Relaxed point defects in CaSnO3 (Pnma)

Each is one defect in a periodic cell, named by the atoms that it adds and removes. Nearby atoms may have rearranged, and its site needn't be the most stable one. Unless it was free, the lattice is the bulk crystal's, which may come from another functional.

One interstitial H atom (Ca16HO48Sn16, charge +1), loosely relaxed in r2SCAN:
81
Lattice="0 0 11.026 -5.6839 -7.8944 5.513 5.6839 -7.8944 5.513" pbc="T T T"
Sn -2.845 -3.969 2.775
Ca -0.287 -1.973 2.862
O 1.142 -3.543 3.839
O -1.692 -3.584 4.441
O -0.165 -5.984 4.911
Sn 0.022 -3.983 5.502
Ca -2.509 -5.939 5.585
Ca 3.139 -5.933 5.576
O 0.218 -1.979 6.031
O -3.986 -7.474 6.601
O 1.724 -7.513 6.59
O 1.701 -4.407 6.611
O -1.149 -7.481 7.161
O 4.52 -7.476 7.162
O -1.105 -4.434 7.153
O -2.64 -9.878 7.721
O 3.087 -9.87 7.83
Ca 0.316 -5.965 8.187
Sn -2.767 -3.949 8.217
Sn -2.842 -7.884 8.263
Sn 2.848 -7.874 8.294
Sn 2.827 -3.954 8.276
Ca -0.25 -1.961 8.311
Ca -0.323 -9.865 8.392
O -3.094 -5.879 8.837
O 2.627 -5.911 8.855
O 1.136 -11.436 9.358
O -4.544 -8.289 9.351
O 1.134 -8.292 9.351
O 1.156 -3.504 9.379
O -1.708 -11.447 9.937
O -1.709 -8.301 9.932
O -1.693 -3.513 9.909
O 3.984 -8.267 9.96
O -0.225 -13.821 10.476
O -0.231 -5.919 10.457
Ca -3.162 -9.873 10.911
Ca 2.547 -9.875 10.903
Sn 0.003 -11.854 11.025
Sn -0.001 -7.884 11.017
Sn -0.001 -3.949 11.014
Sn 0.002 -0.004 11.021
Ca -2.552 -5.905 11.091
Ca 3.153 -5.944 11.123
O 0.213 -9.869 11.538
O 0.17 -1.977 11.606
O 1.695 -12.279 12.138
O 1.676 -7.476 12.143
O -3.997 -7.434 12.123
O 1.688 -4.384 12.118
O -1.122 -12.212 12.724
O -1.13 -7.532 12.717
O 4.544 -7.45 12.679
O -1.177 -4.38 12.661
O 3.123 -9.887 13.147
O -2.733 -9.867 13.189
Ca 0.294 -13.854 13.662
Ca -0.504 -9.83 13.706
Ca 0.289 -5.893 13.66
Sn -2.869 -7.885 13.782
Sn 2.855 -7.936 13.769
Sn 2.833 -3.972 13.785
O 2.585 -5.972 14.352
O -3.067 -5.93 14.357
O 1.211 -11.183 14.883
H 1.299 -10.141 14.897
O 1.212 -8.614 14.905
O -4.538 -8.32 14.886
O -1.663 -11.36 15.422
O -1.682 -8.35 15.423
O 4.004 -8.329 15.427
O -0.179 -13.755 15.94
Sn 0.01 -15.764 16.536
Ca -3.16 -9.864 16.472
Sn 0.015 -7.949 16.532
Sn -0.025 -11.811 16.581
Ca 2.714 -9.843 16.644
O 0.258 -9.883 17.174
O 1.707 -12.235 17.613
O -1.169 -12.297 18.207
Ca 0.292 -13.813 19.234

One interstitial H atom (Ca16HO48Sn16, charge -1), loosely relaxed in r2SCAN:
81
Lattice="0 0 11.026 -5.6839 -7.8944 5.513 5.6839 -7.8944 5.513" pbc="T T T"
Sn -2.827 -3.948 2.771
Ca -0.283 -1.97 2.914
O 1.039 -3.756 3.723
O -1.682 -3.482 4.423
O -0.225 -5.938 4.991
Sn 5.679 -7.894 5.535
Sn 0.023 -3.956 5.489
Sn -0.002 -7.908 5.56
Ca 3.145 -5.911 5.577
Ca -2.521 -5.972 5.684
O 0.302 -1.959 5.965
O -3.964 -7.543 6.575
O 1.745 -4.306 6.58
O 1.673 -7.417 6.654
O 4.47 -7.381 7.127
O -1.169 -7.492 7.214
O -1.102 -4.323 7.178
O -2.323 -9.953 7.337
O 3.089 -9.851 7.716
Sn -2.827 -11.755 8.225
Ca 0.256 -5.949 8.213
Ca -0.25 -9.84 8.349
Sn -2.927 -8.1 8.302
Sn 2.846 -7.874 8.29
Sn -2.827 -3.969 8.276
Sn 2.845 -3.957 8.301
Ca -0.29 -1.956 8.276
O -2.996 -5.958 8.768
O 2.598 -5.901 8.872
H -3.543 -9.609 9.157
O -4.869 -7.915 9.174
O 1.171 -11.379 9.383
O 1.141 -8.298 9.38
O 1.133 -3.493 9.361
O -1.673 -11.387 9.905
O -1.683 -3.531 9.934
O -1.688 -8.266 9.99
O 3.904 -8.28 10.003
O -0.211 -13.808 10.463
O -0.196 -5.908 10.475
Sn 0.01 -11.842 11.022
Ca 2.521 -9.874 10.966
Ca -2.529 -5.934 11.044
Sn 0.004 -3.938 11.044
Ca -2.988 -9.897 11.111
Sn 0.01 -7.876 11.055
Ca 3.149 -5.934 11.142
O 0.187 -9.865 11.614
O 0.204 -1.972 11.646
O 1.71 -12.257 12.112
O -3.959 -7.478 12.104
O 1.701 -7.48 12.149
O 1.703 -4.387 12.095
O -1.158 -12.228 12.679
O -1.128 -7.458 12.727
O 4.584 -7.55 12.717
O -1.167 -4.404 12.677
O 3.055 -9.877 13.228
O -2.624 -9.848 13.34
Ca 0.318 -13.786 13.74
Ca 0.349 -5.881 13.738
Sn 2.855 -7.893 13.805
Sn -2.826 -7.849 13.807
Ca -0.289 -9.866 13.903
O 2.689 -5.912 14.322
O -3.066 -5.906 14.417
O 1.163 -11.438 14.894
O -4.559 -8.292 14.861
O 1.172 -8.322 14.92
O -1.663 -11.389 15.443
O -1.672 -8.304 15.456
O 4.006 -8.342 15.452
O -0.256 -13.765 16.021
Ca -3.183 -9.846 16.327
Sn -0.003 -15.752 16.515
Ca 2.577 -9.886 16.464
Sn 0 -11.83 16.584
O 0.324 -9.872 17.123
O 1.713 -12.289 17.658
O -1.128 -12.36 18.216
Ca 0.303 -13.849 19.229

One interstitial H atom (Ca16HO48Sn16, atomic moments summing to 0.7 μB), loosely relaxed in r2SCAN:
81
Lattice="0 0 11.026 -5.6839 -7.8944 5.513 5.6839 -7.8944 5.513" pbc="T T T"
Sn -2.838 -3.943 2.769
Ca -0.34 -1.973 2.852
O 1.075 -3.67 3.767
O -1.689 -3.497 4.426
O -0.206 -5.918 4.961
Sn -5.678 -7.89 5.523
Sn 0.013 -7.887 5.534
Sn 0.018 -3.943 5.508
Ca -2.517 -5.917 5.615
Ca 3.154 -5.916 5.587
O 0.286 -1.963 6.031
O -3.964 -7.47 6.582
O 1.693 -7.43 6.633
O 1.741 -4.322 6.594
O -1.132 -7.44 7.189
O 4.519 -7.442 7.163
O -1.115 -4.338 7.179
O -2.496 -9.87 7.566
O 3.052 -9.857 7.708
Ca 0.302 -5.907 8.203
Sn -2.834 -7.912 8.256
Sn 2.843 -7.88 8.281
Sn -2.828 -3.942 8.272
Ca -0.29 -1.962 8.32
Ca -0.266 -9.862 8.354
O -3.017 -5.914 8.817
O 2.62 -5.913 8.865
H -3.775 -9.821 9.146
O -4.656 -8.111 9.249
O 1.161 -11.394 9.385
O 1.146 -8.312 9.377
O 1.146 -3.512 9.364
O -1.689 -11.409 9.921
O -1.71 -8.32 9.938
O -1.681 -3.513 9.934
O 3.976 -8.314 9.95
O -0.212 -13.81 10.461
O -0.215 -5.913 10.465
Sn 0.007 -11.845 11.031
Ca 2.522 -9.86 10.954
Sn -5.669 -7.883 11.019
Sn -0.002 -7.882 11.033
Sn 0.009 -3.937 11.036
Ca -3.02 -9.896 11.108
Ca -2.533 -5.911 11.093
Ca 3.163 -5.931 11.126
O 0.177 -9.862 11.601
O 0.225 -1.966 11.618
O 1.708 -12.253 12.12
O -3.959 -7.481 12.114
O 1.701 -7.477 12.126
O 1.711 -4.38 12.106
O -1.141 -12.256 12.695
O -1.142 -7.454 12.697
O 4.563 -7.498 12.696
O -1.151 -4.367 12.688
O 3.065 -9.865 13.213
O -2.604 -9.857 13.321
Ca 0.325 -13.826 13.721
Ca 0.327 -5.894 13.713
Sn -2.826 -11.852 13.813
Sn -2.826 -7.866 13.806
Sn 2.853 -7.893 13.789
Ca -0.284 -9.866 13.888
O 2.66 -5.922 14.337
O -3.06 -5.907 14.378
O 1.167 -11.414 14.894
O -4.54 -8.306 14.872
O 1.169 -8.323 14.9
O 4.004 -8.326 15.446
O -1.675 -11.411 15.462
O -1.679 -8.295 15.463
O -0.215 -13.799 15.991
Ca -3.155 -9.852 16.398
Ca 2.555 -9.869 16.458
Sn 0.012 -11.836 16.56
O 0.257 -9.862 17.116
O 1.703 -12.277 17.653
O -1.127 -12.297 18.211
Ca 0.308 -13.832 19.223
Sn -2.824 -11.825 19.275
